Relaxed point defects in SnMg31O32 (Pm-3m)

Each is one defect in a periodic cell, named by the atoms that it adds and removes. Nearby atoms may have rearranged, and its site needn't be the most stable one. Unless it was free, the lattice is the bulk crystal's, which may come from another functional.

O in place of one Sn atom (Mg62O65Sn, charge +1, atomic moments summing to 0.9 μB), loosely relaxed in r2SCAN:
128
Lattice="8.4943 8.4943 0 8.4943 0 -8.4943 0 8.4943 -8.4943" pbc="T T T"
O 10.613 10.613 -14.87
Mg 12.716 10.611 -14.872
Mg 10.617 12.715 -14.868
O 12.741 12.734 -14.869
Mg 12.762 14.848 -14.852
Mg 6.432 8.468 -14.758
Mg 14.867 12.736 -14.847
O 14.855 14.834 -14.839
O 8.524 8.488 -14.678
Mg 10.615 10.616 -12.767
O 12.74 10.616 -12.75
O 8.5 6.364 -12.721
Mg 4.236 8.491 -12.717
O 6.371 8.487 -12.707
Mg 8.514 8.491 -12.719
O 10.626 8.49 -12.723
O 8.494 10.615 -12.721
Mg 14.871 10.634 -12.744
Mg 8.502 12.739 -12.744
O 10.618 12.74 -12.744
Mg 12.735 12.738 -12.742
O 14.867 12.741 -12.746
Mg 14.867 14.842 -12.739
Mg 10.617 14.864 -12.72
O 12.741 14.865 -12.737
Mg 8.505 6.302 -10.679
Mg 6.304 8.491 -10.67
Mg 10.689 8.494 -10.688
Mg 8.5 10.679 -10.682
O 14.866 10.652 -10.657
O 8.502 4.269 -10.623
O 6.388 6.383 -10.605
O 10.621 6.386 -10.6
O 4.262 8.492 -10.616
O 8.504 8.49 -10.565
O 12.737 8.498 -10.621
O 6.388 10.6 -10.604
O 10.609 10.601 -10.604
Mg 12.763 10.627 -10.631
O 8.494 12.719 -10.618
O 12.739 12.747 -10.62
Mg 14.87 12.739 -10.638
Mg 10.615 12.763 -10.62
O 10.612 14.866 -10.617
Mg 12.716 14.868 -10.615
O 14.647 8.703 -8.724
Mg 6.439 2.223 -8.524
O 8.483 2.275 -8.502
Mg 8.516 4.235 -8.5
Mg 4.239 4.262 -8.499
O 6.366 4.281 -8.498
O 10.631 4.267 -8.496
Mg 6.306 6.313 -8.497
Mg 10.692 6.298 -8.496
Mg 2.073 6.44 -8.493
O 4.261 6.369 -8.495
O 8.507 6.42 -8.497
O 12.768 6.386 -8.49
O 2.238 8.487 -8.491
Mg 4.204 8.493 -8.497
O 6.429 8.493 -8.497
Sn 8.501 8.489 -8.493
O 10.579 8.488 -8.493
Mg 12.677 8.489 -8.493
O 4.262 10.612 -8.496
O 8.503 10.561 -8.494
O 12.738 10.616 -8.502
Mg 6.304 10.666 -8.495
Mg 10.688 10.684 -8.498
Mg 4.236 12.713 -8.495
O 6.371 12.704 -8.491
Mg 8.511 12.717 -8.494
O 10.624 12.72 -8.494
O 8.52 14.68 -8.493
Mg 6.429 14.759 -8.474
O 15.834 8.153 -8.146
Mg 4.278 2.123 -6.374
O 6.379 2.096 -6.386
Mg 8.496 2.056 -6.45
O 4.258 4.242 -6.374
Mg 6.379 4.238 -6.366
Mg 2.131 4.261 -6.37
O 8.496 4.264 -6.37
Mg 0.009 6.408 -6.409
O 2.127 6.364 -6.369
Mg 4.232 6.37 -6.374
O 6.388 6.383 -6.388
O 10.619 6.385 -6.39
Mg 2.073 8.489 -6.442
O 4.261 8.491 -6.373
O 8.506 8.492 -6.425
O 12.769 8.485 -6.391
O 6.387 10.601 -6.388
O 10.62 10.595 -6.391
O 8.5 12.718 -6.369
Mg 8.502 6.305 -6.31
Mg 6.306 8.493 -6.319
Mg 10.692 8.491 -6.303
Mg 8.504 10.675 -6.307
Mg 6.378 2.129 -4.254
Mg 2.131 6.366 -4.265
O 8.496 6.366 -4.269
Mg 4.238 8.495 -4.267
O 6.366 8.494 -4.287
O 10.632 8.492 -4.271
O 8.502 10.619 -4.273
Mg 2.127 2.12 -4.227
O 4.256 2.117 -4.25
Mg 0.012 4.239 -4.243
O 2.133 4.243 -4.248
Mg 4.249 4.243 -4.248
O 6.375 4.244 -4.249
O 4.257 6.37 -4.247
Mg 6.379 6.361 -4.244
Mg 8.516 8.495 -4.24
O 8.483 8.497 -2.281
Mg 6.438 8.518 -2.234
O 2.124 2.119 -2.124
Mg 4.225 2.115 -2.119
Mg 2.127 4.223 -2.124
O 4.256 4.245 -2.121
Mg 6.378 4.25 -2.134
Mg 4.278 6.37 -2.129
O 6.379 6.38 -2.104
Mg 8.495 6.446 -2.065
Mg 8.494 10.549 -2.059
Mg 10.533 8.493 -2.046
Mg 2.039 2.042 -0.003

O in place of one Sn atom (Mg62O65Sn, charge +3, atomic moments summing to 0.9 μB), loosely relaxed in r2SCAN:
128
Lattice="8.4943 8.4943 0 8.4943 0 -8.4943 0 8.4943 -8.4943" pbc="T T T"
Mg 8.493 10.573 -14.871
O 10.602 10.606 -14.869
Mg 12.718 10.61 -14.866
Mg 10.616 12.714 -14.862
O 12.742 12.74 -14.876
Mg 12.749 14.854 -14.853
O 14.871 14.884 -14.889
Mg 8.496 6.408 -14.839
Mg 14.856 12.738 -14.849
Mg 6.393 8.492 -14.735
O 8.472 8.486 -14.709
Mg 10.619 10.616 -12.755
Mg 14.858 10.626 -12.751
O 8.49 6.366 -12.722
Mg 4.231 8.491 -12.709
O 6.366 8.49 -12.702
Mg 8.503 8.492 -12.709
O 10.617 8.49 -12.722
O 8.489 10.615 -12.721
O 12.741 10.609 -12.74
Mg 8.498 12.736 -12.748
O 10.611 12.737 -12.741
Mg 12.733 12.736 -12.742
O 14.867 12.738 -12.743
Mg 14.857 14.849 -12.728
Mg 10.622 14.859 -12.733
O 12.742 14.866 -12.744
Mg 8.495 6.302 -10.673
Mg 6.3 8.49 -10.662
Mg 10.677 8.489 -10.683
Mg 8.494 10.672 -10.676
O 8.488 4.24 -10.601
O 6.382 6.376 -10.602
O 10.612 6.381 -10.597
Mg 2.072 8.49 -10.563
O 4.251 8.49 -10.61
O 8.497 8.49 -10.566
O 12.771 8.49 -10.572
O 6.384 10.607 -10.599
O 10.609 10.601 -10.594
Mg 12.752 10.621 -10.629
O 14.866 10.59 -10.598
O 8.489 12.746 -10.589
O 12.74 12.735 -10.608
Mg 14.86 12.738 -10.63
Mg 10.621 12.759 -10.624
O 10.602 14.865 -10.612
Mg 12.724 14.864 -10.619
Mg 6.373 2.24 -8.494
O 8.453 2.18 -8.493
O 10.601 4.241 -8.494
Mg 4.235 4.273 -8.494
O 6.375 4.267 -8.494
Mg 8.499 4.252 -8.494
Mg 6.303 6.315 -8.495
Mg 10.673 6.294 -8.494
Mg 2.124 6.433 -8.494
O 4.254 6.367 -8.494
O 8.499 6.41 -8.495
O 12.766 6.407 -8.495
O 2.222 8.483 -8.493
Mg 4.216 8.488 -8.494
O 6.416 8.492 -8.495
Sn 8.49 8.488 -8.495
O 10.57 8.49 -8.493
Mg 12.625 8.491 -8.494
O 15.074 8.486 -8.494
O 16.436 8.484 -8.492
Mg 2.083 10.541 -8.494
O 4.251 10.609 -8.494
O 8.496 10.57 -8.494
O 12.765 10.575 -8.494
Mg 6.3 10.658 -8.494
Mg 10.676 10.679 -8.494
Mg 4.219 12.704 -8.494
O 6.388 12.72 -8.494
Mg 8.501 12.684 -8.494
O 10.594 12.743 -8.494
Mg 6.346 14.746 -8.494
O 8.463 14.828 -8.495
Mg 4.258 2.127 -6.36
O 6.373 2.096 -6.39
O 4.246 4.241 -6.38
Mg 6.366 4.244 -6.358
O 8.489 4.241 -6.387
Mg 2.126 4.264 -6.364
O 2.108 6.371 -6.376
Mg 4.23 6.37 -6.37
O 6.383 6.377 -6.388
O 10.612 6.381 -6.392
Mg 2.073 8.49 -6.425
O 4.251 8.49 -6.378
O 8.499 8.492 -6.423
O 12.772 8.49 -6.417
O 6.384 10.607 -6.39
O 10.61 10.602 -6.394
O 8.489 12.747 -6.399
Mg 8.495 6.302 -6.315
Mg 6.3 8.49 -6.326
Mg 10.678 8.489 -6.305
Mg 8.494 10.672 -6.312
Mg 2.128 6.364 -4.256
Mg 6.362 6.355 -4.261
O 8.49 6.365 -4.267
Mg 4.231 8.491 -4.279
O 6.365 8.491 -4.287
Mg 8.503 8.492 -4.279
O 10.617 8.49 -4.266
O 8.489 10.615 -4.267
Mg 2.125 2.122 -4.234
O 4.247 2.114 -4.248
Mg 6.364 2.132 -4.237
Mg 0.003 4.241 -4.24
O 2.117 4.243 -4.248
Mg 4.239 4.242 -4.247
O 6.372 4.244 -4.246
O 4.248 6.372 -4.245
Mg 6.394 8.492 -2.254
O 8.471 8.485 -2.28
O 2.107 2.111 -2.119
Mg 4.224 2.116 -2.122
Mg 2.122 4.22 -2.126
O 4.248 4.245 -2.113
Mg 6.362 4.244 -2.139
Mg 4.255 6.36 -2.136
O 6.376 6.39 -2.1
Mg 8.496 6.408 -2.15
Mg 8.493 10.571 -2.117

O in place of one Sn atom (Mg62O65Sn, charge -3, atomic moments summing to 0.9 μB), loosely relaxed in r2SCAN:
128
Lattice="8.4943 8.4943 0 8.4943 0 -8.4943 0 8.4943 -8.4943" pbc="T T T"
Mg 10.572 8.501 -14.915
O 10.63 10.631 -14.862
Mg 12.728 10.612 -14.857
Mg 10.611 12.729 -14.857
O 12.735 12.737 -14.858
O 14.834 14.835 -14.874
Mg 14.881 12.744 -14.848
O 8.545 8.546 -14.698
Mg 8.484 8.486 -12.782
Mg 14.889 14.891 -12.798
O 8.494 6.35 -12.74
O 6.349 8.495 -12.738
O 10.653 8.497 -12.746
Mg 12.756 8.499 -12.714
Mg 10.612 10.614 -12.748
O 12.743 10.632 -12.735
Mg 14.874 10.597 -12.699
O 8.495 10.654 -12.745
O 10.631 12.746 -12.735
Mg 12.744 12.746 -12.735
O 14.859 12.747 -12.748
Mg 8.498 12.758 -12.714
Mg 10.596 14.877 -12.7
O 12.746 14.86 -12.748
O 8.505 8.504 -10.808
O 8.5 4.249 -10.654
Mg 8.496 6.325 -10.669
O 4.246 8.501 -10.654
Mg 6.324 8.498 -10.668
Mg 10.641 8.498 -10.685
Mg 8.497 10.642 -10.684
O 6.382 6.384 -10.616
O 10.609 6.37 -10.616
O 12.691 8.486 -10.642
O 6.37 10.61 -10.616
O 10.607 10.609 -10.625
Mg 12.768 10.602 -10.591
O 14.877 10.666 -10.628
O 8.484 12.693 -10.642
Mg 14.873 12.747 -10.639
Mg 10.6 12.768 -10.592
O 12.753 12.755 -10.638
O 10.663 14.878 -10.628
Mg 12.745 14.875 -10.638
Mg 15.03 8.493 -10.344
Mg 8.491 15.031 -10.348
Mg 10.541 2.049 -8.494
Mg 6.407 2.21 -8.494
O 8.494 2.266 -8.494
Mg 4.245 4.248 -8.494
Mg 8.51 4.204 -8.494
O 10.644 4.237 -8.494
O 6.346 4.268 -8.494
O 8.509 6.151 -8.495
O 4.264 6.348 -8.494
Mg 6.332 6.334 -8.494
Mg 10.635 6.312 -8.494
O 12.713 6.34 -8.494
Mg 2.202 6.408 -8.494
O 16.092 7.61 -8.494
O 2.263 8.495 -8.494
Mg 4.202 8.511 -8.494
O 6.148 8.509 -8.493
Sn 8.471 8.473 -8.495
O 10.723 8.498 -8.496
Mg 12.653 8.519 -8.494
O 14.455 8.858 -8.495
O 4.235 10.645 -8.494
Mg 6.31 10.635 -8.495
O 8.497 10.726 -8.493
Mg 10.661 10.664 -8.495
O 12.671 10.718 -8.494
O 6.338 12.712 -8.494
Mg 8.52 12.657 -8.494
O 10.713 12.676 -8.494
O 8.846 14.462 -8.493
Mg 6.265 14.755 -8.494
Mg 15.031 8.493 -6.646
Mg 8.492 15.028 -6.638
Mg 8.5 2.08 -6.42
O 6.383 2.172 -6.36
O 2.169 6.383 -6.36
O 6.383 6.384 -6.372
O 10.61 6.37 -6.372
Mg 12.743 6.388 -6.354
O 6.37 10.61 -6.372
O 10.608 10.609 -6.364
Mg 12.768 10.602 -6.398
Mg 10.601 12.768 -6.396
O 8.5 4.249 -6.335
O 4.259 4.261 -6.35
Mg 6.379 4.253 -6.35
Mg 8.497 6.325 -6.32
Mg 4.251 6.381 -6.35
O 4.246 8.501 -6.335
Mg 6.322 8.497 -6.319
Mg 10.639 8.498 -6.305
O 12.69 8.486 -6.347
Mg 8.497 10.642 -6.304
O 8.485 12.693 -6.346
O 8.503 8.506 -6.181
O 4.249 2.137 -4.253
Mg 6.38 2.103 -4.289
O 2.137 4.251 -4.253
Mg 4.25 4.251 -4.253
Mg 2.103 6.383 -4.288
Mg 12.756 8.499 -4.275
Mg 8.498 12.757 -4.274
O 6.365 4.253 -4.241
O 4.252 6.366 -4.24
Mg 6.395 6.396 -4.19
O 8.494 6.35 -4.25
O 6.349 8.495 -4.249
Mg 8.484 8.486 -4.208
O 10.653 8.498 -4.244
Mg 10.612 10.614 -4.241
O 8.495 10.654 -4.243
O 8.545 8.546 -2.293
Mg 2.078 0.007 -2.074
Mg 0.006 2.081 -2.073
O 2.136 2.136 -2.127
Mg 4.234 2.118 -2.131
Mg 2.116 4.234 -2.131
O 4.241 4.242 -2.13
Mg 6.386 4.249 -2.141
O 6.34 6.34 -2.114
Mg 4.249 6.388 -2.14
Mg 4.213 4.214 0

Mg in place of one O atom (Mg63O63Sn2, charge +2), loosely relaxed in r2SCAN:
128
Lattice="8.4943 8.4943 0 8.4943 0 -8.4943 0 8.4943 -8.4943" pbc="T T T"
O 10.655 10.649 -14.85
Mg 12.778 14.876 -14.861
O 14.882 14.876 -14.879
Mg 6.344 8.494 -14.827
Mg 8.525 10.672 -14.81
O 12.809 12.739 -14.801
O 8.517 8.475 -14.727
Mg 10.869 12.743 -14.469
Mg 6.388 6.388 -12.775
O 8.504 6.361 -12.77
Mg 8.505 8.503 -12.756
O 14.853 12.74 -12.793
Mg 4.265 8.498 -12.745
O 6.361 8.492 -12.747
O 10.658 8.497 -12.748
O 8.513 10.637 -12.736
Mg 10.632 10.584 -12.69
O 12.761 10.626 -12.727
Mg 8.502 12.74 -12.686
Mg 12.785 12.741 -12.7
Mg 10.633 14.896 -12.689
O 12.763 14.856 -12.726
O 10.669 12.74 -12.598
O 8.473 4.245 -10.848
O 8.505 8.525 -10.784
Mg 14.688 12.74 -10.832
Mg 8.543 6.362 -10.722
Mg 6.342 8.505 -10.668
Mg 10.667 8.508 -10.677
Mg 8.495 10.642 -10.662
Mg 10.666 16.972 -10.677
O 6.407 6.33 -10.584
O 10.637 6.393 -10.646
O 4.261 8.486 -10.646
O 12.755 8.499 -10.645
O 6.385 10.617 -10.623
O 10.616 10.603 -10.6
Mg 12.723 10.603 -10.614
O 14.898 10.656 -10.588
O 8.496 12.739 -10.601
Mg 10.619 12.74 -10.585
O 12.717 12.741 -10.627
O 10.615 14.877 -10.599
Mg 12.723 14.877 -10.614
Mg 7.841 4.252 -9.099
Mg 2.254 10.493 -8.553
Sn 8.471 0.057 -8.501
O 8.66 2.66 -8.493
O 6.141 4.248 -8.474
O 8.689 5.825 -8.494
Mg 2.159 6.353 -8.49
O 4.226 6.36 -8.494
Mg 6.245 6.384 -8.475
O 12.763 6.366 -8.502
Mg 10.746 6.485 -8.549
Sn 8.468 8.431 -8.499
O 2.284 8.454 -8.49
Mg 4.254 8.482 -8.496
O 6.211 8.53 -8.501
O 10.77 8.531 -8.491
Mg 12.747 8.505 -8.496
O 14.707 8.464 -8.5
O 4.269 10.62 -8.503
Mg 6.328 10.648 -8.503
O 8.495 10.631 -8.497
Mg 10.654 10.633 -8.49
O 12.721 10.626 -8.495
Mg 14.745 10.607 -8.476
O 6.368 12.738 -8.494
Mg 8.491 12.74 -8.496
O 10.609 12.74 -8.492
Mg 12.673 12.741 -8.484
O 8.494 14.842 -8.496
Mg 9.664 4.234 -7.889
Mg 4.243 2.13 -6.362
O 6.408 2.129 -6.4
Mg 2.134 4.246 -6.371
O 4.241 4.246 -6.363
Mg 6.364 4.247 -6.358
O 10.657 6.339 -6.351
O 2.124 6.372 -6.381
Mg 4.241 6.362 -6.362
O 6.41 6.365 -6.403
O 12.754 8.496 -6.35
Mg 4.285 10.604 -6.368
O 6.389 10.605 -6.384
O 10.62 10.614 -6.382
Mg 6.379 12.74 -6.382
O 8.498 12.738 -6.392
Mg 0.009 6.349 -6.34
Mg 8.528 6.31 -6.317
Mg 2.177 8.484 -6.322
O 4.26 8.49 -6.349
Mg 6.344 8.494 -6.333
Mg 10.671 8.502 -6.322
Mg 8.505 10.634 -6.341
O 8.637 4.245 -6.207
O 8.521 8.512 -6.236
O 4.266 2.126 -4.262
Mg 6.383 2.13 -4.251
O 2.143 4.245 -4.281
Mg 4.267 4.247 -4.269
O 6.384 4.246 -4.258
Mg 2.148 6.373 -4.276
O 4.267 6.367 -4.263
Mg 6.384 6.363 -4.252
Mg 4.264 8.489 -4.251
O 6.36 8.493 -4.254
Mg 8.504 8.483 -4.265
O 10.658 8.488 -4.253
Mg 6.387 10.598 -4.282
O 8.503 10.625 -4.278
Mg 10.641 10.612 -4.276
Mg 8.503 12.74 -4.329
O 8.513 6.349 -4.241
O 8.5 8.461 -2.295
O 2.14 2.097 -2.152
Mg 4.275 2.128 -2.152
Mg 2.173 4.245 -2.232
O 4.268 4.245 -2.156
Mg 8.494 6.343 -2.167
Mg 4.275 6.363 -2.152
Mg 6.341 8.484 -2.175
Mg 8.539 10.624 -2.229
Mg 6.371 4.246 -2.129
O 6.384 6.37 -2.127
Mg 4.244 4.244 -0.001
Mg 6.329 6.335 -0.008

Mg in place of one O atom (Mg63O63Sn2, charge +4), relaxed in r2SCAN:
128
Lattice="8.4943 8.4943 0 8.4943 0 -8.4943 0 8.4943 -8.4943" pbc="T T T"
O 10.59 10.642 -14.85
Mg 12.727 10.646 -14.858
O 12.734 12.749 -14.87
Mg 14.845 12.76 -14.853
Mg 12.751 14.861 -14.866
O 14.872 14.87 -14.875
Mg 16.958 14.84 -14.841
O 8.436 8.535 -14.645
Mg 10.387 8.712 -14.476
O 6.367 8.498 -12.754
O 10.611 12.745 -12.752
Mg 12.747 12.749 -12.755
Mg 14.845 14.849 -12.765
O 12.735 14.865 -12.755
O 8.5 6.373 -12.733
Mg 10.614 6.363 -12.701
Mg 8.43 8.495 -12.667
Mg 12.746 8.5 -12.701
O 8.493 10.631 -12.722
O 12.727 10.615 -12.744
Mg 14.853 10.629 -12.74
Mg 10.626 10.685 -12.678
O 14.863 12.744 -12.749
Mg 16.98 12.745 -12.748
O 10.594 8.503 -12.614
O 4.314 8.528 -10.759
Mg 6.371 8.483 -10.768
Mg 8.489 6.301 -10.672
Mg 8.483 10.679 -10.681
Mg 16.984 10.663 -10.665
Mg 10.627 12.674 -10.691
O 10.592 14.84 -10.654
Mg 12.729 14.853 -10.653
O 8.493 4.264 -10.626
Mg 10.615 4.266 -10.633
O 6.368 6.391 -10.608
O 10.6 6.385 -10.596
O 8.475 8.494 -10.569
Mg 10.684 8.493 -10.629
O 12.742 8.495 -10.605
O 6.37 10.606 -10.61
O 10.603 10.598 -10.601
Mg 12.764 10.619 -10.622
O 14.87 10.62 -10.625
O 8.493 12.719 -10.634
O 12.728 12.739 -10.62
Mg 14.853 12.736 -10.634
Mg 4.566 8.882 -8.892
Mg 10.396 14.475 -8.723
Mg 6.358 2.15 -8.507
Mg 10.67 2.223 -8.514
O 8.489 2.252 -8.507
O 6.36 4.265 -8.5
Mg 8.488 4.26 -8.505
O 10.617 4.274 -8.499
Mg 12.752 4.297 -8.502
O 4.196 6.323 -8.473
Mg 6.293 6.307 -8.502
Mg 10.68 6.318 -8.494
O 8.478 6.419 -8.499
O 12.741 6.386 -8.499
Sn 0.135 8.497 -8.497
O 6.428 8.507 -8.509
Sn 8.494 8.488 -8.492
O 10.567 8.493 -8.497
Mg 12.786 8.491 -8.495
O 14.83 8.499 -8.505
O 8.475 10.565 -8.498
Mg 10.684 10.626 -8.497
O 12.743 10.602 -8.499
O 4.312 10.75 -8.532
Mg 6.37 10.762 -8.487
O 10.594 12.613 -8.507
Mg 8.432 12.668 -8.499
Mg 12.747 12.697 -8.504
O 6.368 12.751 -8.502
O 8.442 14.651 -8.544
Mg 3.056 7.701 -7.703
O 2.12 6.477 -6.478
Mg 6.358 0.007 -6.351
Mg 4.256 2.124 -6.377
O 6.368 2.136 -6.383
O 4.233 4.234 -6.375
Mg 6.375 4.229 -6.375
O 8.485 4.27 -6.378
Mg 10.62 4.267 -6.367
O 6.373 6.384 -6.387
O 10.601 6.389 -6.394
O 8.478 8.495 -6.423
O 12.741 8.495 -6.39
O 6.367 10.604 -6.394
O 10.6 10.592 -6.389
O 8.5 12.732 -6.378
Mg 10.614 12.699 -6.367
Mg 8.445 2.2 -6.34
Mg 8.489 6.317 -6.32
O 4.194 8.47 -6.325
Mg 6.293 8.499 -6.311
Mg 10.68 8.49 -6.322
Mg 8.489 10.669 -6.305
Mg 4.352 6.236 -6.239
O 4.241 2.145 -4.282
Mg 6.359 2.145 -4.273
O 2.117 4.27 -4.274
O 6.365 4.256 -4.26
Mg 8.483 4.253 -4.257
O 8.485 6.375 -4.274
Mg 10.621 6.362 -4.273
O 6.36 8.496 -4.267
Mg 8.489 8.501 -4.261
O 10.617 8.495 -4.278
Mg 12.753 8.498 -4.302
O 8.493 10.621 -4.266
Mg 10.615 10.628 -4.27
Mg 4.241 4.245 -4.249
O 4.233 6.371 -4.237
Mg 6.375 6.372 -4.233
Mg 4.236 2.235 -2.24
Mg 8.446 6.335 -2.206
Mg 6.356 8.503 -2.153
O 8.493 8.498 -2.247
Mg 10.674 8.507 -2.226
O 2.128 2.132 -2.136
O 4.241 4.278 -2.148
Mg 6.36 4.269 -2.149
Mg 4.257 6.373 -2.127
O 6.369 6.379 -2.14
Mg 6.357 6.348 -0.011

Mg in place of one O atom (Mg63O63Sn2, charge -2), loosely relaxed in r2SCAN:
128
Lattice="8.4943 8.4943 0 8.4943 0 -8.4943 0 8.4943 -8.4943" pbc="T T T"
Mg 8.441 6.476 -14.853
Mg 8.512 10.535 -14.949
O 12.743 12.775 -14.857
Mg 14.874 12.767 -14.871
O 14.854 14.871 -14.865
Mg 12.703 10.724 -14.759
O 10.631 10.747 -14.738
O 8.382 8.506 -14.556
Mg 10.587 8.516 -14.634
O 12.794 14.815 -12.858
Mg 6.419 6.392 -12.811
O 10.622 12.731 -12.754
Mg 12.736 12.688 -12.796
O 8.481 6.342 -12.715
Mg 10.605 6.348 -12.692
O 6.317 8.5 -12.72
Mg 8.432 8.524 -12.686
O 10.636 8.503 -12.662
Mg 12.757 8.497 -12.677
O 12.743 10.629 -12.708
Mg 14.874 10.613 -12.716
O 8.473 10.664 -12.697
Mg 10.581 10.657 -12.707
O 14.851 12.741 -12.743
Mg 16.972 12.743 -12.741
Mg 12.96 14.556 -10.935
O 4.264 8.422 -10.806
O 8.474 8.5 -10.764
O 10.82 14.655 -10.837
Mg 8.474 6.334 -10.656
Mg 8.463 10.663 -10.65
O 12.793 12.631 -10.671
Mg 6.42 4.178 -10.599
O 8.483 4.275 -10.649
Mg 10.605 4.297 -10.644
O 6.398 6.349 -10.644
O 10.603 6.392 -10.598
Mg 6.263 8.495 -10.648
Mg 10.647 8.501 -10.631
O 12.739 8.499 -10.617
Mg 14.909 8.504 -10.557
O 6.338 10.616 -10.601
O 10.604 10.607 -10.596
Mg 12.769 10.594 -10.61
O 14.855 10.618 -10.615
O 8.492 12.733 -10.627
Mg 10.613 12.703 -10.634
Mg 8.449 2.129 -10.518
Mg 8.576 15.01 -10.475
Mg 3.176 7.354 -9.618
O 4.278 6.183 -8.559
Mg 6.419 2.077 -8.476
O 8.385 2.427 -8.486
Mg 10.59 2.357 -8.473
O 6.322 4.267 -8.492
Mg 8.435 4.3 -8.468
O 10.637 4.328 -8.489
Mg 12.757 4.313 -8.493
O 8.472 6.222 -8.494
Mg 6.271 6.34 -8.497
Mg 10.646 6.36 -8.491
O 12.74 6.374 -8.492
Mg 14.906 6.435 -8.487
Sn 1.326 8.485 -8.506
O 6.047 8.527 -8.469
Sn 8.415 8.492 -8.5
O 10.764 8.499 -8.493
Mg 12.778 8.503 -8.489
O 14.737 8.504 -8.488
Mg 10.651 10.625 -8.489
O 12.74 10.625 -8.49
Mg 6.297 10.683 -8.492
O 8.463 10.755 -8.487
O 10.626 12.638 -8.465
O 6.308 12.723 -8.494
Mg 8.39 12.672 -8.499
Mg 12.754 12.685 -8.496
O 4.247 10.797 -8.448
O 8.347 14.543 -8.41
Mg 4.145 8.876 -8.117
Mg 10.321 14.516 -8.12
Mg 6.417 0.022 -6.42
Mg 4.28 2.122 -6.375
O 6.358 2.136 -6.36
Mg 6.372 4.236 -6.371
Mg 4.205 6.36 -6.365
O 6.342 6.39 -6.375
O 10.604 6.395 -6.387
Mg 12.769 6.381 -6.398
Mg 10.651 8.503 -6.368
O 12.741 8.502 -6.367
O 6.343 10.625 -6.366
O 10.609 10.606 -6.385
Mg 2.119 4.175 -6.283
O 4.247 4.227 -6.349
O 8.474 4.292 -6.328
Mg 10.581 4.283 -6.335
Mg 8.463 6.341 -6.33
Mg 6.299 8.499 -6.306
Mg 8.459 10.66 -6.33
O 8.481 12.707 -6.326
O 2.121 6.215 -6.185
O 4.249 8.543 -6.194
O 8.463 8.507 -6.234
O 10.628 8.527 -4.356
O 4.246 2.147 -4.268
Mg 6.371 2.127 -4.26
Mg 2.118 2.212 -4.321
O 8.493 6.362 -4.26
Mg 10.612 6.357 -4.293
O 6.311 8.497 -4.266
Mg 8.397 8.492 -4.316
Mg 12.753 8.495 -4.307
O 8.482 10.664 -4.282
O 2.132 4.259 -4.236
Mg 4.26 4.263 -4.236
O 6.357 4.262 -4.235
Mg 8.483 4.265 -4.233
O 4.251 6.369 -4.214
Mg 6.376 6.381 -4.209
Mg 10.347 8.859 -2.473
O 8.355 8.574 -2.443
O 2.123 2.307 -2.282
Mg 4.205 2.139 -2.138
O 4.25 4.282 -2.128
Mg 6.375 4.289 -2.117
Mg 4.274 6.386 -2.111
O 6.374 6.388 -2.109
